Relaxed structures from a DFT study of these cases:
- bis(cyclopentadienyl)dihydridomolybdenum adsorbed on a full inhibitor layer of acetylacetone (enol) (bound by Hacac → C5H7O2* + ½ H2; 3.4 per nm²) on bare TiN(100)
- the reaction MoCp2H2 → MoH2(C5H5)* + C5H5* (MoCp2H2 = bis(cyclopentadienyl)dihydridomolybdenum) at a full inhibitor layer of acetylacetone (enol) (bound by Hacac → C5H7O2* + ½ H2; 3.4 per nm²) on bare TiN(100)
- the reaction [C5H7O2]* + MoCp2H2 → H* + [C5H7O2]MoH(C5H5)2* (MoCp2H2 = bis(cyclopentadienyl)dihydridomolybdenum) at a full inhibitor layer of acetylacetone (enol) (bound by Hacac → C5H7O2* + ½ H2; 3.4 per nm²) on bare TiN(100)
- bis(cyclopentadienyl)dihydridomolybdenum adsorbed on a full inhibitor layer of acetylacetone (enol) (bound by Hacac → C5H7O2* + ½ H2; 3.4 per nm²), less one molecule per cell, on bare TiN(100)
- the reaction [C5H7O2]* + MoCp2H2 → H* + [C5H7O2]MoH(C5H5)2* (MoCp2H2 = bis(cyclopentadienyl)dihydridomolybdenum) at a full inhibitor layer of acetylacetone (enol) (bound by Hacac → C5H7O2* + ½ H2; 3.4 per nm²), less one molecule per cell, on bare TiN(100)
- the reaction MoCp2H2 → MoH2(C5H5)* + C5H5* (MoCp2H2 = bis(cyclopentadienyl)dihydridomolybdenum) at a full inhibitor layer of acetylacetone (enol) (bound by Hacac → C5H7O2* + ½ H2; 3.4 per nm²), less one molecule per cell, on bare TiN(100)

They can include metastable forms and reference structures, such as a clean host or a free molecule. Learned potentials proposed many of the starting structures, and made any amorphous part.

A slab (C35H47MoN80O10Ti80), relaxed in r2SCAN+rVV10 with the first 80 atoms held:
253
Lattice="13.3585 0 0 0 13.3585 0 0 0 30" pbc="T T F"
N 0 0 6
N 6.679 0 6
Ti 4.676 0.668 6
Ti 11.355 0.668 6
N 2.672 1.336 6
N 9.351 1.336 6
Ti 0.668 2.004 6
Ti 7.347 2.004 6
N 5.343 2.672 6
N 12.023 2.672 6
Ti 3.34 3.34 6
Ti 10.019 3.34 6
N 1.336 4.008 6
N 8.015 4.008 6
Ti 6.011 4.676 6
Ti 12.691 4.676 6
N 4.008 5.343 6
N 10.687 5.343 6
Ti 2.004 6.011 6
Ti 8.683 6.011 6
N 0 6.679 6
N 6.679 6.679 6
Ti 4.676 7.347 6
Ti 11.355 7.347 6
N 2.672 8.015 6
N 9.351 8.015 6
Ti 0.668 8.683 6
Ti 7.347 8.683 6
N 5.343 9.351 6
N 12.023 9.351 6
Ti 3.34 10.019 6
Ti 10.019 10.019 6
N 1.336 10.687 6
N 8.015 10.687 6
Ti 6.011 11.355 6
Ti 12.691 11.355 6
N 4.008 12.023 6
N 10.687 12.023 6
Ti 2.004 12.691 6
Ti 8.683 12.691 6
Ti 0 0 8.112
Ti 6.679 0 8.112
N 4.676 0.668 8.112
N 11.355 0.668 8.112
Ti 2.672 1.336 8.112
Ti 9.351 1.336 8.112
N 0.668 2.004 8.112
N 7.347 2.004 8.112
Ti 5.343 2.672 8.112
Ti 12.023 2.672 8.112
N 3.34 3.34 8.112
N 10.019 3.34 8.112
Ti 1.336 4.008 8.112
Ti 8.015 4.008 8.112
N 6.011 4.676 8.112
N 12.691 4.676 8.112
Ti 4.008 5.343 8.112
Ti 10.687 5.343 8.112
N 2.004 6.011 8.112
N 8.683 6.011 8.112
Ti 0 6.679 8.112
Ti 6.679 6.679 8.112
N 4.676 7.347 8.112
N 11.355 7.347 8.112
Ti 2.672 8.015 8.112
Ti 9.351 8.015 8.112
N 0.668 8.683 8.112
N 7.347 8.683 8.112
Ti 5.343 9.351 8.112
Ti 12.023 9.351 8.112
N 3.34 10.019 8.112
N 10.019 10.019 8.112
Ti 1.336 10.687 8.112
Ti 8.015 10.687 8.112
N 6.011 11.355 8.112
N 12.691 11.355 8.112
Ti 4.008 12.023 8.112
Ti 10.687 12.023 8.112
N 2.004 12.691 8.112
N 8.683 12.691 8.112
N 6.68 0.004 10.236
N 13.355 0.003 10.243
Ti 4.642 0.663 10.21
Ti 11.32 0.661 10.232
Ti 0.684 2.017 10.224
Ti 7.379 2.008 10.221
N 5.342 2.679 10.235
N 12.023 2.675 10.241
Ti 3.31 3.344 10.224
Ti 10.013 3.349 10.233
N 8.013 4.006 10.25
Ti 6.035 4.704 10.226
Ti 12.716 4.706 10.225
N 10.692 5.336 10.234
Ti 1.954 6.029 10.249
Ti 8.677 5.994 10.216
N 0.002 6.685 10.248
Ti 4.667 7.347 10.242
Ti 11.395 7.317 10.222
N 9.364 8.01 10.237
Ti 7.34 8.652 10.216
N 12.028 9.342 10.242
N 5.336 9.35 10.237
Ti 3.311 10.025 10.235
Ti 10.031 10.038 10.218
N 8.01 10.685 10.232
Ti 12.69 11.349 10.236
Ti 5.991 11.359 10.214
Ti 2.024 12.685 10.229
Ti 8.715 12.699 10.22
N 2.669 1.338 10.261
N 9.352 1.341 10.265
N 1.337 4.012 10.272
N 3.995 5.348 10.259
N 6.677 6.68 10.266
N 2.671 8.013 10.282
Ti 0.676 8.65 10.256
N 1.327 10.682 10.272
N 4.006 12.019 10.256
N 10.693 12.021 10.265
Ti 5.343 2.672 12.201
N 12.72 4.698 12.204
Ti 4.016 5.358 12.242
Ti 9.339 8.021 12.208
Ti 5.355 9.344 12.219
Ti 12.032 9.336 12.237
Ti 8.013 10.68 12.205
Ti 6.681 13.355 12.207
Ti 13.342 13.352 12.223
N 4.705 0.687 12.297
N 0.662 1.978 12.266
N 7.322 1.982 12.321
Ti 12.007 2.669 12.276
N 10.008 3.334 12.305
N 3.346 3.364 12.344
N 5.974 4.681 12.321
N 8.72 6.016 12.321
N 4.688 7.343 12.342
N 11.349 7.361 12.337
N 0.65 8.661 12.336
N 7.361 8.701 12.342
N 3.357 10.036 12.291
N 10.01 9.992 12.337
N 6.033 11.345 12.341
N 12.677 11.352 12.347
N 1.99 12.704 12.314
N 8.655 12.684 12.326
N 11.373 0.676 12.352
Ti 2.68 1.326 12.41
Ti 9.36 1.331 12.427
Ti 8.006 3.995 12.371
Ti 10.675 5.341 12.368
N 1.979 6.002 12.416
Ti 6.708 6.679 12.416
Ti 2.652 8.036 12.439
Ti 1.331 10.71 12.419
Ti 4.014 12.02 12.397
Ti 10.672 12.016 12.416
Ti 1.32 4.01 12.48
Ti 13.301 6.668 12.889
O 7.698 4.045 14.291
O 4.094 12.191 14.341
O 2.837 1.333 14.39
O 0.862 3.728 14.352
O 2.896 8.362 14.365
O 1.313 10.742 14.37
O 10.391 12.003 14.399
O 9.466 1.452 14.47
C 11.334 4.98 14.458
O 12.363 5.975 14.489
O 7.028 6.817 14.461
H 0.851 7.227 14.542
C 13.098 3.066 14.638
C 11.838 3.609 14.626
H 12.019 9.899 14.618
H 0.651 1.109 14.678
H 5.396 2.544 14.863
H 11.057 2.913 14.908
H 10.271 7.855 14.914
H 8.874 9.958 14.944
H 12.28 1.131 15.137
C 13.23 1.667 15.194
C 6.88 3.997 15.264
H 9.521 4.382 15.323
H 9.649 6.107 15.294
C 9.529 11.962 15.338
H 6.931 1.851 15.352
H 5.287 8.237 15.439
C 6.247 2.676 15.546
C 10.221 5.198 15.456
C 3.29 8.87 15.459
C 11.904 9.231 15.463
C 1.799 10.871 15.536
H 6.598 12.062 15.523
C 4.558 12.58 15.457
C 3.328 1.386 15.564
H 0.975 8.289 15.604
C 9.286 1.063 15.664
C 6.978 6.421 15.663
C 10.938 8.23 15.673
H 3.433 3.497 15.822
H 1.961 5.558 15.762
C 9.017 10.628 15.797
H 5.511 10.704 15.829
Mo 13.097 7.258 15.894
H 1.704 12.948 15.885
C 5.673 11.763 16.032
C 9.091 13.084 16.036
C 4.143 0.384 16.11
C 6.624 5.112 16.053
C 4.427 8.154 16.108
C 2.755 10.008 16.074
H 0.166 1.71 16.25
H 4.208 7.086 16.191
H 0.201 12.107 16.215
H 8.085 10.73 16.348
C 1.286 12.04 16.321
C 3.052 2.626 16.363
H 7.239 8.435 16.388
H 9.747 10.147 16.448
H 1.981 2.799 16.454
H 8.755 2.995 16.488
H 10.59 5.173 16.491
H 5.843 2.615 16.554
H 13.124 4.262 16.615
C 1.327 5.841 16.587
C 7.343 7.409 16.735
C 12.611 9.372 16.697
C 9.284 2.087 16.766
H 0.055 10.055 16.896
H 10.32 2.372 16.976
H 6.218 4.963 17.047
H 8.39 7.251 17.002
C 11.002 7.787 17.027
H 8.622 12.904 16.996
H 4.55 0.564 17.097
C 0.208 5.124 17.087
H 4.687 8.559 17.085
H 3.133 10.251 17.06
H 5.813 11.929 17.101
H 3.503 2.589 17.354
H 1.562 12.002 17.374
C 1.515 6.908 17.526
H 10.402 7.022 17.489
H 2.317 7.628 17.494
H 6.755 7.253 17.641
H 8.861 1.676 17.682
C 12.024 8.51 17.658
C 13.32 5.522 18.452
C 0.766 6.595 18.722
H 12.337 8.4 18.681
H 12.556 5.106 19.094
H 0.768 7.191 19.625
